Relaxed structures from a DFT study of an O vacancy near the interface of Al2O3 on GaN(0001)

They can include metastable forms and reference structures, such as a clean host or a free molecule. Learned potentials proposed many of the starting structures, and made any amorphous part.

A reaction's end (Al52Ga75H5N75O78, charge +1), relaxed in r2SCAN:
285
Lattice="11.4785 0 0 -0.4415 11.47 0 -0.3313 -0.3754 23.6772" pbc="T T T"
N 7.86 5.496 0.042
N 0.795 10.085 0.036
N 8.745 2.452 0.123
N 2.532 4.008 0.067
N 10.954 4.784 0.111
N 6.538 0.171 0.235
N 0.338 1.686 0.193
N 4.745 6.264 0.169
N 6.958 8.552 0.154
N 3.897 9.361 0.189
N 1.682 7.063 0.259
N 10.04 7.832 0.315
N 9.15 10.885 0.297
Ga 5.159 1.483 0.675
Ga 2.16 2.199 0.698
Ga 7.361 3.737 0.682
Ga 2.542 10.629 0.747
Ga 10.481 3.012 0.772
Ga 4.311 4.47 0.755
Ga 1.223 5.241 0.795
Ga 9.579 5.997 0.807
Ga 6.554 6.747 0.777
Ga 3.478 7.57 0.828
Ga 0.342 8.357 0.843
Ga 5.664 9.827 0.827
Ga 10.967 11.337 0.8
Ga 8.299 0.731 0.862
Ga 8.678 9.081 0.9
N 5.186 1.45 2.666
N 2.116 2.211 2.672
N 10.507 2.979 2.725
N 7.398 3.735 2.682
N 4.31 4.497 2.718
N 1.231 5.269 2.743
N 6.532 6.792 2.739
N 2.543 10.63 2.712
N 10.958 11.381 2.744
N 8.29 0.698 2.788
N 9.616 6.017 2.76
N 3.44 7.568 2.765
N 0.358 8.336 2.779
N 8.723 9.095 2.821
N 5.648 9.861 2.766
Ga 3.434 0.945 3.344
Ga 5.641 3.223 3.337
Ga 6.508 0.193 3.369
Ga 0.359 1.706 3.361
Ga 8.733 2.493 3.373
Ga 2.551 3.985 3.363
Ga 10.948 4.755 3.391
Ga 7.844 5.506 3.366
Ga 4.765 6.279 3.366
Ga 1.676 7.048 3.401
Ga 10.062 7.806 3.394
Ga 6.956 8.574 3.411
Ga 3.87 9.364 3.377
Ga 0.799 10.119 3.406
Ga 9.184 10.891 3.4
N 6.521 0.194 5.321
N 3.427 0.949 5.309
N 0.355 1.707 5.325
N 8.748 2.483 5.333
N 5.644 3.238 5.302
N 2.546 3.997 5.327
N 10.951 4.76 5.349
N 7.856 5.528 5.323
N 4.763 6.301 5.326
N 10.069 7.814 5.349
N 3.869 9.366 5.334
N 1.671 7.051 5.356
N 6.971 8.597 5.357
N 0.79 10.116 5.353
N 9.193 10.892 5.35
Ga 4.317 4.512 5.938
Ga -0.08 -0.071 5.991
Ga 8.295 0.692 5.956
Ga 5.19 1.46 5.95
Ga 2.112 2.218 5.98
Ga 10.516 2.978 5.985
Ga 7.41 3.748 5.95
Ga 1.231 5.269 5.996
Ga 9.62 6.031 5.975
Ga 6.535 6.804 5.956
Ga 3.438 7.578 5.963
Ga 0.35 8.332 5.99
Ga 8.755 9.102 5.971
Ga 5.639 9.882 5.957
Ga 2.549 10.643 5.977
N 8.302 0.684 7.911
N 5.18 1.468 7.902
N 2.109 2.231 7.95
N 7.416 3.753 7.902
N 4.315 4.534 7.894
N 9.623 6.029 7.935
N 6.549 6.827 7.909
N 3.434 7.59 7.93
N 8.78 9.106 7.925
N 5.64 9.897 7.91
N 2.54 10.649 7.934
N -0.061 -0.076 7.951
N 10.529 2.976 7.955
N 1.226 5.276 7.976
N 0.353 8.33 7.952
Ga 6.522 0.221 8.545
Ga 8.741 2.468 8.528
Ga 5.638 3.252 8.507
Ga 4.782 6.315 8.504
Ga 6.993 8.636 8.502
Ga 3.874 9.391 8.537
Ga 3.427 0.955 8.586
Ga 0.362 1.69 8.622
Ga 2.575 4.006 8.577
Ga 10.927 4.766 8.608
Ga 7.853 5.535 8.552
Ga 1.673 7.069 8.575
Ga 10.072 7.801 8.587
Ga 0.797 10.102 8.614
Ga 9.205 10.899 8.567
N 5.63 3.279 10.435
N 7.018 8.693 10.434
N 6.498 0.265 10.495
N 3.4 0.956 10.549
N 8.739 2.473 10.464
N 7.823 5.541 10.518
N 4.8 6.353 10.46
N 3.868 9.405 10.502
N 9.237 10.916 10.519
N 0.365 1.667 10.619
N 2.606 4.023 10.559
N 10.915 4.766 10.613
N 1.696 7.061 10.577
N 10.077 7.764 10.553
N 0.812 10.044 10.59
Ga 3.484 7.609 11.001
Ga 5.666 9.94 11.046
Ga 10.472 2.933 11.118
Ga 7.392 3.73 11.051
Ga 4.395 4.578 11.11
Ga 1.251 5.268 11.115
Ga 6.557 6.9 11.06
Ga 8.799 9.144 11.083
Ga 8.291 0.692 11.162
Ga 5.162 1.536 11.155
Ga 2.129 2.249 11.217
Ga 2.544 10.652 11.212
Ga -0.053 -0.151 11.28
Ga 9.536 6.024 11.273
Ga 0.337 8.268 11.256
H 8.328 0.639 12.695
O 6.673 7.469 12.809
O 4.827 1.902 12.933
O 7.302 3.347 12.871
O 9.16 9.035 12.923
O 5.408 9.987 12.879
O 10.363 2.956 13.044
O 4.832 4.801 12.95
O 1.193 5.192 12.99
O 3.804 7.538 12.956
O 1.798 2.53 13.067
O 9.007 6.133 13.13
O -0.198 10.827 13.094
O 2.602 10.835 13.12
O 0.244 7.945 13.207
H 3.131 8.066 13.42
Al 5.603 3.276 13.737
Al 0.434 3.651 13.741
Al 8.259 7.722 13.653
Al 8.707 2.856 13.853
Al 5.506 8.423 13.865
Al 4.228 10.874 13.906
Al 10.651 9.347 14.035
Al 4.1 5.96 14.125
Al 0.534 6.438 14.11
Al 1.61 -0.199 14.327
Al 2.744 2.51 14.585
O 10.954 5.032 14.646
O 8.605 1.299 14.74
Al 9.246 5.651 14.934
O 7.095 8.668 14.867
O 4.287 9.373 14.945
O 5.481 0.444 15.045
O 4.082 3.609 15.013
O 5.325 6.907 14.969
O 9.661 7.539 15.09
O 0.395 0.897 15.166
O 8.835 3.951 15.183
O 0.764 9.748 15.231
O 2.961 0.863 15.253
O 6.559 2.943 15.253
O 9.524 10.282 15.254
Al 10.134 0.564 15.363
O 1.249 3.314 15.384
Al 6.981 1.156 15.604
O 7.602 5.925 15.866
O 0.929 6.401 15.923
Al 8.048 9.678 15.985
Al 2.666 6.46 16.189
Al 6.611 7.361 16.179
Al 7.395 4.165 16.336
Al 0.014 4.901 16.391
Al 4.444 0.859 16.52
O 7.255 11.094 16.567
Al 0.59 1.996 16.684
Al 4.075 9.142 16.655
O 10.277 1.52 16.829
Al 4.289 3.962 16.758
O 2.582 8.169 16.794
Al 1.043 9.164 16.859
O 9.995 5.764 16.963
Al 9.671 7.526 16.986
O 8.054 8.292 17.096
O 6.115 1.417 17.228
O 3.782 2.376 17.338
O 5.35 8.046 17.335
O 5.872 4.495 17.393
O 3.128 5.211 17.4
O 10.876 8.764 17.41
O 3.94 10.738 17.435
O 0.093 3.598 17.56
O 8.502 3.824 17.78
Al 7.114 0.341 18.093
O 1.453 1.342 18.095
Al 9.488 2.43 18.078
O 1.568 9.852 18.467
Al 9.1 5.329 18.691
O 8.462 1.149 18.789
O 9.686 7.177 18.974
Al 3.387 2.338 19.074
Al 5.06 7.658 19.058
Al 10.271 9.267 19.067
Al 1.518 -0.028 19.199
Al 5.893 4.643 19.228
O 5.88 10.745 19.24
Al 2.875 5.336 19.327
O 1.574 6.628 19.329
O 8.676 10.081 19.322
O -0.644 10.984 19.26
Al 0.313 3.446 19.408
O 2.158 3.652 19.393
O 4.614 5.993 19.386
O 3.719 8.777 19.383
Al 4.061 10.621 19.355
O 10.55 2.171 19.496
O 3.388 0.591 19.591
O 10.675 4.915 19.555
Al 1.908 8.425 19.627
Al 9.858 0.462 19.686
O 4.869 3.243 19.706
O 7.546 5.201 19.702
Al -0.242 6.65 19.851
O 6.489 8.066 19.93
Al 7.11 9.656 19.86
O 0.084 8.492 20.075
O 1.563 -0.296 21.122
O 0.532 3.585 21.323
O 3.008 5.175 21.283
O 3.948 10.591 21.308
O 9.328 0.606 21.416
O 6.736 2.049 21.37
O 2.022 8.613 21.448
O 3.405 2.28 21.522
O 5.798 4.78 21.524
Al 5.263 2.928 21.588
O 8.947 3.84 21.59
O 10.783 6.331 21.589
O 7.239 9.744 21.627
Al 3.152 0.443 21.675
Al 7.603 5.129 21.653
O 8.02 6.918 21.731
O 4.818 7.636 21.733
Al 2.235 3.65 21.848
O 10.018 9.256 21.759
Al 0.459 9.576 21.764
Al 8.353 2.116 21.915
Al 10.599 4.51 21.89
Al 6.622 8.058 21.895
Al 4.457 5.894 21.985
Al 3.641 8.982 22.015
Al 9.619 7.527 22.173
Al 8.755 10.464 22.16
H -0.015 1.295 22.849
H 6.249 -0.228 22.891
H 1.348 6.718 22.916
N 3.092 0.511 23.644
N 5.261 2.867 23.652

A reaction's end (Al52Ga75H5N75O78, charge +1), relaxed in r2SCAN:
285
Lattice="11.4785 0 0 -0.4415 11.47 0 -0.3313 -0.3754 23.6772" pbc="T T T"
N 7.866 5.498 0.045
N 0.799 10.087 0.035
N 8.752 2.454 0.127
N 2.539 4.011 0.066
N 10.959 4.785 0.105
N 6.544 0.175 0.233
N 0.343 1.689 0.193
N 4.747 6.268 0.172
N 6.962 8.553 0.154
N 3.902 9.365 0.189
N 1.687 7.067 0.26
N 10.045 7.833 0.319
N 9.154 10.885 0.303
Ga 5.164 1.486 0.673
Ga 2.164 2.203 0.696
Ga 7.367 3.74 0.683
Ga 2.546 10.634 0.743
Ga 10.487 3.016 0.773
Ga 4.314 4.475 0.758
Ga 1.226 5.245 0.792
Ga 9.586 5.997 0.808
Ga 6.558 6.749 0.778
Ga 3.481 7.575 0.829
Ga 0.347 8.361 0.846
Ga 5.669 9.831 0.825
Ga 10.972 11.34 0.8
Ga 8.304 0.734 0.864
Ga 8.681 9.081 0.904
N 5.189 1.457 2.663
N 2.119 2.219 2.67
N 10.512 2.988 2.727
N 7.401 3.742 2.682
N 4.312 4.504 2.719
N 1.234 5.277 2.741
N 6.535 6.799 2.739
N 2.545 10.639 2.708
N 10.962 11.389 2.744
N 8.293 0.706 2.789
N 9.621 6.024 2.761
N 3.442 7.576 2.765
N 0.361 8.344 2.781
N 8.727 9.101 2.824
N 5.652 9.868 2.763
Ga 3.436 0.954 3.343
Ga 5.644 3.23 3.335
Ga 6.51 0.2 3.367
Ga 0.362 1.714 3.362
Ga 8.737 2.501 3.372
Ga 2.552 3.993 3.362
Ga 10.952 4.764 3.394
Ga 7.848 5.514 3.366
Ga 4.768 6.287 3.365
Ga 1.678 7.055 3.401
Ga 10.066 7.812 3.397
Ga 6.957 8.582 3.411
Ga 3.872 9.373 3.373
Ga 0.803 10.128 3.407
Ga 9.188 10.898 3.4
N 6.522 0.204 5.319
N 3.426 0.961 5.307
N 0.357 1.72 5.327
N 8.752 2.495 5.332
N 5.645 3.248 5.299
N 2.544 4.011 5.327
N 7.86 5.54 5.322
N 4.764 6.312 5.323
N 3.87 9.38 5.327
N 9.195 10.903 5.349
N 10.955 4.773 5.353
N 1.671 7.063 5.355
N 10.072 7.824 5.353
N 6.971 8.609 5.356
N 0.792 10.128 5.354
Ga 5.189 1.47 5.947
Ga 7.41 3.76 5.945
Ga 4.316 4.523 5.934
Ga -0.077 -0.058 5.991
Ga 8.296 0.704 5.951
Ga 2.114 2.232 5.981
Ga 10.519 2.992 5.986
Ga 1.234 5.285 6.003
Ga 9.623 6.042 5.978
Ga 6.537 6.815 5.953
Ga 3.438 7.592 5.958
Ga 0.354 8.344 5.994
Ga 8.755 9.114 5.968
Ga 5.637 9.892 5.956
Ga 2.552 10.655 5.978
N 8.302 0.701 7.905
N 5.177 1.479 7.897
N 7.414 3.768 7.895
N 4.31 4.544 7.886
N 9.625 6.043 7.943
N 6.549 6.84 7.903
N 3.433 7.61 7.915
N 8.78 9.122 7.922
N 5.635 9.909 7.906
N 2.542 10.664 7.934
N -0.061 -0.056 7.952
N 2.109 2.251 7.952
N 10.53 2.998 7.961
N 1.229 5.301 7.991
N 0.357 8.347 7.957
Ga 6.52 0.232 8.536
Ga 8.738 2.486 8.521
Ga 5.636 3.264 8.496
Ga 7.849 5.548 8.548
Ga 4.771 6.332 8.493
Ga 6.99 8.65 8.494
Ga 3.424 0.969 8.587
Ga 0.364 1.711 8.62
Ga 2.576 4.025 8.58
Ga 10.932 4.786 8.613
Ga 1.689 7.099 8.594
Ga 10.074 7.821 8.584
Ga 3.87 9.398 8.552
Ga 0.801 10.122 8.614
Ga 9.204 10.917 8.558
N 5.628 3.286 10.42
N 4.783 6.359 10.421
N 7.013 8.706 10.426
N 6.502 0.279 10.483
N 3.387 0.98 10.55
N 8.737 2.498 10.456
N 7.82 5.553 10.518
N 3.861 9.421 10.505
N 9.233 10.938 10.511
N 0.364 1.7 10.62
N 2.597 4.054 10.579
N 1.71 7.101 10.595
N 10.075 7.789 10.551
N 0.809 10.075 10.589
N 10.923 4.793 10.652
Ga 6.522 6.908 11.021
Ga 5.656 9.956 11.04
Ga 8.286 0.714 11.148
Ga 5.161 1.543 11.141
Ga 10.462 2.949 11.12
Ga 7.381 3.741 11.052
Ga 4.408 4.596 11.094
Ga 1.255 5.321 11.09
Ga 3.51 7.633 11.13
Ga 8.79 9.166 11.063
Ga 2.125 2.277 11.228
Ga 2.547 10.668 11.227
Ga -0.054 -0.117 11.257
Ga 9.525 6.053 11.257
Ga 0.342 8.302 11.256
H 8.347 0.691 12.682
O 6.62 7.434 12.778
O 4.84 1.864 12.918
O 7.283 3.349 12.868
O 4.831 4.754 12.937
O 3.934 7.511 12.922
O 9.111 9.059 12.926
O 5.416 10.008 12.869
O 10.326 2.955 13.047
O 1.769 2.636 13.083
O 1.138 5.337 13.077
O -0.219 10.908 13.081
O 2.589 10.906 13.129
O 9.015 6.175 13.158
O 0.156 8.054 13.176
H 2.018 5.5 13.582
Al 8.163 7.736 13.561
Al 5.567 3.248 13.744
Al 8.66 2.814 13.85
Al 0.357 3.646 13.791
Al 5.356 8.384 13.791
Al 4.23 10.876 13.894
Al 4.124 6.058 13.971
Al 10.628 9.451 13.978
Al 1.608 -0.165 14.335
Al 0.048 6.696 14.308
Al 2.695 2.535 14.619
O 8.571 1.262 14.744
O 10.887 5 14.66
O 7.115 8.609 14.834
O 4.08 3.542 15.026
Al 9.175 5.587 14.954
O 5.266 6.897 15.016
O 4.325 9.41 14.954
O 5.425 0.468 15.054
O 0.354 0.942 15.144
O 9.939 7.424 15.114
O 6.545 2.918 15.248
O 8.807 3.889 15.197
O 0.741 9.795 15.236
O 9.51 10.273 15.242
O 2.894 0.899 15.294
Al 10.105 0.559 15.368
O 1.202 3.359 15.415
Al 6.945 1.133 15.607
O 7.585 5.894 15.834
O 0.889 6.394 15.931
Al 8.036 9.648 15.962
Al 2.645 6.45 16.092
Al 6.603 7.345 16.147
Al 7.368 4.123 16.348
Al 0.024 4.854 16.394
Al 4.412 0.868 16.535
Al 4.092 9.14 16.64
O 7.22 11.048 16.559
Al 0.556 1.967 16.705
Al 4.279 3.956 16.748
O 2.591 8.16 16.732
Al 1.066 9.179 16.848
O 10.248 1.481 16.85
O 9.983 5.706 16.997
Al 9.749 7.486 17.017
O 8.125 8.233 17.024
O 6.111 1.404 17.237
O 3.12 5.227 17.341
O 5.39 8.072 17.335
O 3.778 2.382 17.378
O 5.865 4.483 17.391
O -0.568 8.762 17.426
O 3.927 10.734 17.437
O 0.061 3.562 17.581
O 8.477 3.794 17.795
Al 7.106 0.314 18.088
O 1.421 1.307 18.089
Al 9.471 2.408 18.095
O 1.584 9.842 18.471
Al 9.107 5.301 18.695
O 8.452 1.118 18.797
O 9.712 7.168 18.973
Al 5.071 7.654 19.044
Al 3.425 2.349 19.123
Al 10.277 9.253 19.074
Al 1.518 -0.041 19.205
Al 5.903 4.645 19.224
O 5.872 10.727 19.242
Al 2.874 5.342 19.294
O 1.574 6.623 19.321
O 8.673 10.055 19.31
Al 4.051 10.609 19.345
O -0.645 10.965 19.282
Al 0.314 3.422 19.418
O 2.165 3.655 19.375
O 4.614 5.986 19.357
O 3.721 8.76 19.375
O 10.536 2.154 19.513
O 3.387 0.59 19.593
O 10.677 4.898 19.582
Al 1.913 8.417 19.63
Al 9.853 0.441 19.692
O 4.903 3.244 19.724
O 7.552 5.203 19.703
Al -0.23 6.64 19.861
O 6.494 8.054 19.933
Al 7.107 9.649 19.866
O 0.093 8.486 20.088
O 1.569 -0.302 21.125
O 0.542 3.57 21.324
O 3.015 5.176 21.272
O 3.948 10.585 21.302
O 9.325 0.594 21.421
O 6.743 2.043 21.383
O 3.408 2.283 21.501
O 5.805 4.79 21.531
O 2.03 8.605 21.451
Al 5.279 2.935 21.6
O 8.95 3.837 21.592
O 10.793 6.33 21.597
O 7.24 9.739 21.63
Al 3.157 0.44 21.669
Al 7.61 5.13 21.659
O 8.029 6.917 21.732
O 4.822 7.634 21.734
Al 2.244 3.655 21.849
O 10.019 9.252 21.761
Al 0.464 9.57 21.764
Al 8.361 2.112 21.919
Al 10.605 4.505 21.878
Al 6.626 8.052 21.896
Al 4.457 5.895 21.989
Al 3.647 8.979 22.015
Al 9.626 7.525 22.178
Al 8.755 10.456 22.168
H -0.011 1.297 22.848
H 6.256 -0.222 22.889
H 1.352 6.726 22.917
N 3.097 0.517 23.638
N 5.265 2.872 23.652

A reaction's end (Al52Ga75H5N75O78, charge +1), relaxed in r2SCAN:
285
Lattice="11.4785 0 0 -0.4415 11.47 0 -0.3313 -0.3754 23.6772" pbc="T T T"
N 7.864 5.498 0.04
N 0.797 10.083 0.033
N 8.749 2.453 0.125
N 2.535 4.007 0.065
N 10.956 4.784 0.111
N 6.541 0.172 0.234
N 0.341 1.685 0.193
N 4.747 6.266 0.169
N 6.959 8.552 0.15
N 3.899 9.36 0.187
N 1.684 7.063 0.258
N 10.042 7.831 0.314
N 9.151 10.883 0.297
Ga 5.163 1.484 0.677
Ga 2.162 2.199 0.699
Ga 7.365 3.739 0.684
Ga 2.544 10.629 0.747
Ga 10.485 3.012 0.774
Ga 4.312 4.471 0.757
Ga 1.225 5.24 0.795
Ga 9.582 5.996 0.81
Ga 6.557 6.747 0.778
Ga 3.479 7.57 0.83
Ga 0.344 8.356 0.845
Ga 5.666 9.828 0.827
Ga 10.969 11.336 0.8
Ga 8.302 0.731 0.865
Ga 8.679 9.08 0.902
N 5.19 1.449 2.665
N 2.12 2.21 2.672
N 10.511 2.98 2.726
N 7.402 3.736 2.682
N 4.312 4.497 2.717
N 1.234 5.269 2.742
N 6.535 6.792 2.738
N 2.546 10.629 2.71
N 10.961 11.38 2.744
N 8.293 0.698 2.789
N 9.62 6.017 2.76
N 3.442 7.568 2.764
N 0.36 8.336 2.779
N 8.726 9.094 2.821
N 5.651 9.86 2.764
Ga 3.436 0.944 3.345
Ga 5.644 3.223 3.337
Ga 6.511 0.191 3.371
Ga 0.362 1.705 3.363
Ga 8.736 2.493 3.374
Ga 2.554 3.985 3.365
Ga 10.952 4.756 3.394
Ga 7.848 5.506 3.368
Ga 4.768 6.279 3.367
Ga 1.678 7.048 3.403
Ga 10.065 7.806 3.399
Ga 6.958 8.574 3.414
Ga 3.873 9.364 3.378
Ga 0.803 10.118 3.409
Ga 9.187 10.889 3.403
N 6.524 0.19 5.322
N 3.43 0.946 5.308
N 0.358 1.706 5.326
N 8.753 2.482 5.332
N 5.648 3.236 5.3
N 2.548 3.997 5.327
N 7.861 5.529 5.323
N 4.767 6.3 5.323
N 3.873 9.365 5.332
N 10.956 4.761 5.351
N 1.674 7.051 5.354
N 10.074 7.813 5.353
N 6.974 8.597 5.357
N 0.795 10.114 5.355
N 9.197 10.89 5.351
Ga 5.192 1.457 5.949
Ga 7.414 3.748 5.949
Ga 4.32 4.512 5.938
Ga -0.075 -0.072 5.993
Ga 8.299 0.691 5.955
Ga 2.116 2.217 5.981
Ga 10.521 2.978 5.987
Ga 1.236 5.272 6.002
Ga 9.625 6.03 5.979
Ga 6.539 6.803 5.957
Ga 3.441 7.578 5.965
Ga 0.356 8.33 5.999
Ga 8.757 9.1 5.974
Ga 5.64 9.878 5.965
Ga 2.555 10.64 5.982
N 8.306 0.684 7.908
N 5.182 1.463 7.898
N 2.114 2.227 7.948
N 7.42 3.753 7.899
N 4.317 4.531 7.89
N 9.628 6.028 7.94
N 6.553 6.825 7.906
N 3.439 7.589 7.922
N 8.782 9.104 7.928
N 5.64 9.891 7.917
N 2.548 10.643 7.938
N -0.056 -0.077 7.952
N 10.534 2.979 7.958
N 1.232 5.283 7.982
N 0.362 8.327 7.96
Ga 6.525 0.217 8.54
Ga 8.744 2.469 8.525
Ga 5.642 3.248 8.496
Ga 4.782 6.318 8.506
Ga 6.995 8.629 8.509
Ga 3.431 0.949 8.588
Ga 0.367 1.691 8.62
Ga 2.576 4.005 8.572
Ga 10.936 4.77 8.614
Ga 7.855 5.536 8.553
Ga 1.694 7.074 8.6
Ga 10.079 7.802 8.59
Ga 3.873 9.377 8.559
Ga 0.805 10.102 8.618
Ga 9.209 10.899 8.564
N 5.636 3.265 10.421
N 4.802 6.345 10.441
N 7.017 8.683 10.446
N 6.507 0.263 10.489
N 8.742 2.475 10.462
N 7.827 5.538 10.52
N 3.868 9.393 10.517
N 9.239 10.916 10.515
N 3.4 0.951 10.552
N 0.368 1.671 10.617
N 2.603 4.02 10.554
N 10.926 4.772 10.628
N 1.721 7.071 10.597
N 10.082 7.768 10.554
N 0.818 10.05 10.593
Ga 7.39 3.727 11.045
Ga 5.662 9.941 11.034
Ga 10.473 2.936 11.112
Ga 4.401 4.571 11.069
Ga 1.267 5.282 11.118
Ga 6.546 6.888 11.067
Ga 3.514 7.605 11.136
Ga 8.8 9.144 11.078
Ga 8.295 0.692 11.156
Ga 5.166 1.527 11.151
Ga 2.134 2.248 11.215
Ga 2.553 10.644 11.231
Ga -0.049 -0.146 11.269
Ga 9.537 6.029 11.271
Ga 0.35 8.272 11.25
H 8.338 0.647 12.69
O 6.675 7.43 12.834
O 4.842 1.874 12.928
O 7.287 3.356 12.867
O 4.787 4.741 12.925
O 9.139 9.056 12.926
O 5.409 9.993 12.87
O 10.356 2.963 13.04
O 1.241 5.234 13.014
O 3.941 7.47 12.957
O 1.787 2.552 13.068
O 9.012 6.145 13.134
O -0.201 10.851 13.088
O 2.602 10.871 13.14
O 0.193 7.972 13.193
Al 8.255 7.73 13.647
Al 5.58 3.259 13.731
Al 0.427 3.673 13.721
Al 8.694 2.868 13.84
Al 5.406 8.392 13.761
Al 3.987 5.976 13.935
Al 4.229 10.837 13.916
Al 10.646 9.378 14.011
Al 0.469 6.471 14.081
Al 1.607 -0.181 14.324
Al 2.709 2.518 14.598
O 10.934 5.036 14.61
O 8.584 1.314 14.735
Al 9.246 5.656 14.943
O 7.079 8.643 14.873
O 4.053 3.591 15.019
O 5.394 6.789 14.987
O 4.339 9.339 14.974
O 5.445 0.44 15.053
O 0.381 0.93 15.146
O 9.665 7.538 15.097
O 8.809 3.963 15.173
O 0.751 9.777 15.236
O 9.52 10.306 15.232
Al 10.123 0.589 15.34
O 2.922 0.888 15.289
O 6.535 2.949 15.252
O 1.214 3.356 15.385
Al 6.953 1.162 15.594
H 4.62 6.833 15.601
O 7.629 5.941 15.928
O 0.929 6.389 15.864
Al 8.047 9.704 15.948
Al 2.629 6.461 16.213
Al 6.731 7.421 16.235
Al 7.381 4.163 16.338
Al 0.037 4.861 16.349
Al 4.419 0.874 16.524
O 7.235 11.099 16.551
Al 0.574 1.986 16.689
Al 4.063 9.158 16.673
O 10.262 1.514 16.825
Al 4.27 3.96 16.754
O 2.563 8.179 16.806
O 10.033 5.754 16.948
Al 1.04 9.2 16.86
Al 9.703 7.522 16.986
O 8.095 8.343 17.102
O 6.103 1.423 17.226
O 5.344 8.001 17.299
O 3.772 2.384 17.365
O 5.855 4.498 17.387
O 3.098 5.203 17.407
O -0.593 8.774 17.414
O 3.928 10.749 17.44
O 0.089 3.587 17.561
O 8.499 3.82 17.772
Al 7.105 0.344 18.082
O 1.431 1.327 18.088
Al 9.48 2.425 18.077
O 1.568 9.863 18.476
Al 9.109 5.321 18.677
O 8.454 1.144 18.786
O 9.687 7.167 18.953
Al 3.408 2.347 19.107
Al 5.059 7.648 19.052
Al 10.269 9.273 19.068
Al 1.512 -0.022 19.209
Al 5.897 4.643 19.223
O 5.874 10.743 19.228
Al 2.867 5.333 19.335
O 1.572 6.627 19.326
O 8.674 10.082 19.326
O -0.648 10.984 19.273
Al 0.31 3.439 19.407
O 2.158 3.646 19.405
O 4.609 5.987 19.378
O 3.722 8.774 19.353
Al 4.054 10.624 19.357
O 10.54 2.169 19.496
O 3.385 0.596 19.596
O 10.675 4.91 19.554
Al 1.905 8.426 19.618
Al 9.849 0.46 19.688
O 4.887 3.244 19.718
O 7.549 5.201 19.692
Al -0.244 6.646 19.846
O 6.491 8.068 19.907
Al 7.105 9.662 19.859
O 0.08 8.488 20.071
O 1.563 -0.293 21.127
O 0.529 3.581 21.323
O 3.009 5.178 21.283
O 3.946 10.586 21.3
O 9.323 0.604 21.417
O 6.739 2.045 21.375
O 2.025 8.615 21.436
O 3.409 2.282 21.515
O 5.802 4.787 21.525
Al 5.272 2.931 21.599
O 8.947 3.84 21.589
O 10.78 6.33 21.584
O 7.234 9.743 21.623
Al 3.153 0.444 21.677
Al 7.607 5.131 21.652
O 8.02 6.922 21.722
O 4.819 7.638 21.721
Al 2.234 3.649 21.847
O 10.017 9.255 21.756
Al 0.459 9.576 21.764
Al 8.355 2.116 21.919
Al 10.599 4.509 21.89
Al 6.623 8.058 21.895
Al 4.459 5.895 21.988
Al 3.641 8.981 22.017
Al 9.62 7.527 22.174
Al 8.753 10.462 22.16
H -0.013 1.294 22.849
H 6.254 -0.226 22.89
H 1.35 6.718 22.915
N 3.096 0.511 23.642
N 5.264 2.869 23.652
